Relaxed structures: Ag(001) on Ta-ended TaN(10−12) (tungsten carbide structure)

The metal film is strained to fit the substrate, and the learned potential PET-MAD placed it. DFT then relaxed the substrate's upper half and the film's two nearest planes, with the rest of the film rigid.

The substrate's slab alone (35 N and 35 Ta atoms), relaxed in r2SCAN+rVV10:
70
Lattice="-3.8998 5.2366 0 -10.4732 -7.8549 0 0 0 27.5356" pbc="T T F"
N -10.306 -6.3 5.5
N -8.992 -3.681 5.5
N -7.677 -1.063 5.5
N -6.362 1.555 5.5
N -5.047 4.174 5.5
Ta -10.51 -4.558 6.269
Ta -9.195 -1.94 6.269
Ta -2.666 -1.94 6.269
Ta -7.881 0.679 6.269
Ta -1.351 0.678 6.269
N -12.381 -3.619 6.782
N -5.852 -3.619 6.782
N -11.066 -1 6.782
N -4.537 -1 6.782
N -3.222 1.618 6.782
Ta -7.77 -4.294 7.394
Ta -12.985 -1.676 7.394
Ta -6.456 -1.676 7.394
Ta -5.141 0.942 7.394
Ta -3.826 3.561 7.394
N -11.086 -5.907 8.01
N -9.772 -3.289 8.01
N -8.457 -0.671 8.01
N -1.928 -0.671 8.01
N -7.142 1.947 8.01
Ta -11.711 -3.955 8.775
Ta -10.396 -1.337 8.775
Ta -3.867 -1.337 8.775
Ta -9.082 1.282 8.775
Ta -2.552 1.282 8.775
N -8.435 -5.6 9.154
N -13.649 -2.982 9.154
N -7.12 -2.982 9.154
N -5.805 -0.363 9.154
N -4.491 2.255 9.154
Ta -10.378 -6.264 9.999
Ta -9.063 -3.646 9.999
Ta -7.749 -1.027 9.999
Ta -6.434 1.591 9.999
Ta -5.119 4.209 9.999
N -12.321 -5.288 10.458
N -11.006 -2.67 10.458
N -4.477 -2.67 10.458
N -9.692 -0.051 10.458
N -3.163 -0.051 10.458
Ta -12.956 -3.33 11.258
Ta -6.427 -3.33 11.258
Ta -11.641 -0.712 11.258
Ta -5.112 -0.712 11.258
Ta -3.797 1.906 11.258
N -9.686 -4.973 11.678
N -8.372 -2.354 11.678
N -7.057 0.264 11.678
N -0.528 0.264 11.678
N -5.742 2.882 11.678
Ta -11.647 -5.627 12.566
Ta -10.332 -3.009 12.566
Ta -9.017 -0.391 12.566
Ta -2.488 -0.391 12.566
Ta -7.703 2.228 12.566
N -7.084 -4.639 12.856
N -12.299 -2.021 12.856
N -5.77 -2.021 12.856
N -4.455 0.598 12.856
N -3.14 3.216 12.856
Ta -9.05 -5.294 13.656
Ta -14.264 -2.675 13.656
Ta -7.735 -2.675 13.656
Ta -6.42 -0.057 13.656
Ta -5.106 2.561 13.656

The strained film alone (40 Ag atoms), relaxed in r2SCAN+rVV10:
40
Lattice="-3.8998 5.2366 0 -10.4732 -7.8549 0 0 0 27.5356" pbc="T T F"
Ag -10.678 -7.138 16.016
Ag -11.191 -4.258 16.016
Ag -8.316 -3.735 16.016
Ag -5.442 -3.211 16.016
Ag -11.703 -1.378 16.016
Ag -8.829 -0.855 16.016
Ag -5.954 -0.331 16.016
Ag -3.08 0.193 16.016
Ag -6.467 2.549 16.016
Ag -3.592 3.073 16.016
Ag -9.496 -5.436 17.977
Ag -6.622 -4.912 17.977
Ag -12.884 -3.08 17.977
Ag -10.009 -2.556 17.977
Ag -7.134 -2.032 17.977
Ag -4.26 -1.509 17.977
Ag -1.385 -0.985 17.977
Ag -7.647 0.848 17.977
Ag -4.772 1.371 17.977
Ag -1.898 1.895 17.977
Ag -10.674 -7.135 19.96
Ag -11.187 -4.255 19.96
Ag -8.312 -3.732 19.96
Ag -5.438 -3.208 19.96
Ag -11.7 -1.375 19.96
Ag -8.825 -0.852 19.96
Ag -5.95 -0.328 19.96
Ag -3.076 0.196 19.96
Ag -6.463 2.552 19.96
Ag -3.588 3.076 19.96
Ag -9.493 -5.433 21.998
Ag -6.619 -4.91 21.998
Ag -12.881 -3.077 21.998
Ag -10.006 -2.553 21.998
Ag -7.131 -2.03 21.998
Ag -4.257 -1.506 21.998
Ag -1.382 -0.982 21.998
Ag -7.644 0.85 21.998
Ag -4.769 1.374 21.998
Ag -1.895 1.898 21.998
